Relaxed crystal structures

Ag9Si2O8(NO3) (P1), relaxed in r2SCAN:
{"group": "P1", "cell": {"a": 5.811, "b": 6.733, "c": 8.61, "alpha": 104.43, "beta": 97.02, "gamma": 98.06}, "sites": [["Ag", "1a", 0, 0, 0], ["Ag", "1a", -0.0169, 0.4081, 0.9589], ["Ag", "1a", 0.1524, 0.7298, 0.6265], ["Ag", "1a", 0.252, 0.2239, 0.6318], ["Ag", "1a", 0.2696, 0.8986, 0.3513], ["Ag", "1a", 0.4895, 0.2116, 0.9783], ["Ag", "1a", 0.6951, 0.5005, 0.617], ["Ag", "1a", 0.7213, 0.1755, 0.3201], ["Ag", "1a", 0.8171, 0.6733, 0.3361], ["Si", "1a", 0.2498, 0.3836, 0.2987], ["Si", "1a", 0.7249, 0.0231, 0.6611], ["N", "1a", 0.4943, 0.7156, 0.9903], ["O", "1a", 0.0928, 0.528, 0.2179], ["O", "1a", 0.0981, 0.1461, 0.2607], ["O", "1a", 0.3696, 0.5942, 0.8638], ["O", "1a", 0.3178, 0.4844, 0.4958], ["O", "1a", 0.4805, 0.0311, 0.7378], ["O", "1a", 0.4091, 0.8575, 0.0767], ["O", "1a", 0.4948, 0.3786, 0.2224], ["O", "1a", 0.6576, 0.925, 0.4641], ["O", "1a", 0.7037, 0.6972, 1.0304], ["O", "1a", 0.8786, 0.8759, 0.7414], ["O", "1a", 0.8797, 0.2604, 0.7007]]}

Au9Ge2O8(NO3) (P1), relaxed in r2SCAN:
{"group": "P1", "cell": {"a": 6.435, "b": 7.044, "c": 7.927, "alpha": 99.84, "beta": 90.7, "gamma": 93.82}, "sites": [["Au", "1a", 0, 0, 0], ["Au", "1a", 0.03, 0.3689, 0.8694], ["Au", "1a", 0.1109, 0.6731, 0.6225], ["Au", "1a", 0.4121, 0.2785, 0.5942], ["Au", "1a", 0.2317, 0.9339, 0.4153], ["Au", "1a", 0.5117, 0.1878, 0.9358], ["Au", "1a", 0.7875, 0.439, 0.4629], ["Au", "1a", 0.612, 0.0946, 0.2786], ["Au", "1a", 0.9119, 0.698, 0.2536], ["Ge", "1a", 0.225, 0.3604, 0.2504], ["Ge", "1a", 0.7977, 0.009, 0.6212], ["N", "1a", 0.5324, 0.6842, 0.9318], ["O", "1a", 0.106, 0.5053, 0.1202], ["O", "1a", 0.0836, 0.137, 0.2413], ["O", "1a", 0.4793, 0.6517, 0.7754], ["O", "1a", 0.283, 0.4777, 0.4657], ["O", "1a", 0.5399, 0.0529, 0.693], ["O", "1a", 0.4297, 0.7888, 0.0378], ["O", "1a", 0.4841, 0.3213, 0.1796], ["O", "1a", 0.7352, 0.8907, 0.4062], ["O", "1a", 0.6906, 0.6089, 0.9779], ["O", "1a", 0.9139, 0.8634, 0.7531], ["O", "1a", 0.9446, 0.2291, 0.6278]]}

Cu9Si2O8(NO3) (P1), relaxed in r2SCAN:
{"group": "P1", "cell": {"a": 5.243, "b": 6.392, "c": 7.999, "alpha": 106.2, "beta": 96.99, "gamma": 97.46}, "sites": [["Cu", "1a", 0, 0, 0], ["Cu", "1a", -0.0023, 0.3897, 0.9623], ["Cu", "1a", 0.1474, 0.7079, 0.6275], ["Cu", "1a", 0.302, 0.2434, 0.6415], ["Cu", "1a", 0.2906, 0.9354, 0.3573], ["Cu", "1a", 0.512, 0.1989, 0.9812], ["Cu", "1a", 0.7157, 0.4583, 0.6078], ["Cu", "1a", 0.7164, 0.158, 0.324], ["Cu", "1a", 0.8614, 0.6864, 0.3328], ["Si", "1a", 0.2684, 0.3787, 0.3006], ["Si", "1a", 0.7392, 0.0145, 0.6608], ["N", "1a", 0.4947, 0.7159, 0.996], ["O", "1a", 0.1062, 0.5331, 0.2116], ["O", "1a", 0.0862, 0.1319, 0.2556], ["O", "1a", 0.3339, 0.5758, 0.8736], ["O", "1a", 0.3451, 0.4904, 0.5166], ["O", "1a", 0.4655, 0.0343, 0.7406], ["O", "1a", 0.4158, 0.8836, 0.0868], ["O", "1a", 0.5418, 0.3618, 0.2214], ["O", "1a", 0.6663, 0.9037, 0.4451], ["O", "1a", 0.7293, 0.6949, 1.0286], ["O", "1a", 0.9013, 0.8596, 0.7498], ["O", "1a", 0.916, 0.2639, 0.7078]]}

Au9Si2O8(NO3) (P1), relaxed in r2SCAN:
{"group": "P1", "cell": {"a": 6.525, "b": 6.958, "c": 7.815, "alpha": 100.54, "beta": 92.34, "gamma": 92.58}, "sites": [["Au", "1a", 0, 0, 0], ["Au", "1a", 0.0472, 0.3666, 0.873], ["Au", "1a", 0.1113, 0.6675, 0.6208], ["Au", "1a", 0.4279, 0.2813, 0.595], ["Au", "1a", 0.2511, 0.9336, 0.4204], ["Au", "1a", 0.5216, 0.1871, 0.937], ["Au", "1a", 0.7886, 0.4387, 0.4614], ["Au", "1a", 0.6163, 0.0914, 0.2805], ["Au", "1a", 0.9314, 0.7026, 0.258], ["Si", "1a", 0.2278, 0.3529, 0.2507], ["Si", "1a", 0.8149, 0.0153, 0.6237], ["N", "1a", 0.5344, 0.6837, 0.9339], ["O", "1a", 0.1224, 0.4987, 0.1314], ["O", "1a", 0.0905, 0.1504, 0.2406], ["O", "1a", 0.4791, 0.6502, 0.7739], ["O", "1a", 0.2728, 0.4632, 0.4567], ["O", "1a", 0.5833, 0.0632, 0.6929], ["O", "1a", 0.4335, 0.7919, 0.0404], ["O", "1a", 0.461, 0.3104, 0.1821], ["O", "1a", 0.7658, 0.9045, 0.4177], ["O", "1a", 0.6912, 0.6059, 0.9818], ["O", "1a", 0.9155, 0.8677, 0.7443], ["O", "1a", 0.9583, 0.2136, 0.6319]]}

Ag9Ge2O8(NO3) (P1), relaxed in r2SCAN:
{"group": "P1", "cell": {"a": 5.896, "b": 6.837, "c": 8.711, "alpha": 104.26, "beta": 96.88, "gamma": 98.97}, "sites": [["Ag", "1a", 0, 0, 0], ["Ag", "1a", 0.0235, 0.5895, 0.0399], ["Ag", "1a", 0.1722, 0.3197, 0.666], ["Ag", "1a", 0.2872, 0.8272, 0.6803], ["Ag", "1a", 0.2897, 0.5023, 0.3967], ["Ag", "1a", 0.5108, 0.8052, 0.0177], ["Ag", "1a", 0.7231, 0.0848, 0.6505], ["Ag", "1a", 0.7349, 0.7635, 0.3556], ["Ag", "1a", 0.8439, 0.271, 0.3748], ["Ge", "1a", 0.2724, 0.9788, 0.3395], ["Ge", "1a", 0.7464, 0.612, 0.7003], ["N", "1a", 0.5091, 0.3109, 0.0326], ["O", "1a", 0.1065, 0.7268, 0.2985], ["O", "1a", 0.1095, 0.1319, 0.2544], ["O", "1a", 0.3482, 0.0837, 0.5486], ["O", "1a", 0.3757, 0.191, 0.9115], ["O", "1a", 0.4357, 0.4556, 0.1197], ["O", "1a", 0.4856, 0.6201, 0.78], ["O", "1a", 0.5333, 0.9744, 0.2599], ["O", "1a", 0.6717, 0.5097, 0.4913], ["O", "1a", 0.7144, 0.2881, 0.0667], ["O", "1a", 0.9051, 0.4559, 0.7854], ["O", "1a", 0.9143, 0.864, 0.7428]]}

Au9Si2O8(NO3) (P1), relaxed in r2SCAN:
{"group": "P1", "cell": {"a": 6.261, "b": 7.983, "c": 9.459, "alpha": 123.33, "beta": 86.28, "gamma": 108.09}, "sites": [["Au", "1a", 0, 0, 0], ["Au", "1a", 0.1871, 0.3542, 0.9774], ["Au", "1a", 0.1417, 0.6799, 0.6295], ["Au", "1a", 0.592, 0.4291, 0.6461], ["Au", "1a", 0.4091, 0.1016, 0.6986], ["Au", "1a", 0.6383, 0.2071, 0.0061], ["Au", "1a", 0.855, 0.2605, 0.4265], ["Au", "1a", 0.4309, 0.0007, 0.3823], ["Au", "1a", 0.0421, 0.6763, 0.3324], ["Si", "1a", 0.3401, 0.3994, 0.3105], ["Si", "1a", 0.8767, 0.9582, 0.6517], ["N", "1a", 0.4946, 0.7494, 0.0126], ["O", "1a", 0.28, 0.5286, 0.233], ["O", "1a", 0.1128, 0.189, 0.2554], ["O", "1a", 0.4357, 0.6603, 0.8552], ["O", "1a", 0.3842, 0.5533, 0.5186], ["O", "1a", 0.6925, 0.0745, 0.7548], ["O", "1a", 0.3747, 0.8624, 0.1115], ["O", "1a", 0.5624, 0.3363, 0.2416], ["O", "1a", 0.8157, 0.8237, 0.4499], ["O", "1a", 0.6532, 0.7337, 0.0672], ["O", "1a", 0.9034, 0.8283, 0.7372], ["O", "1a", 0.1149, 0.166, 0.715]]}
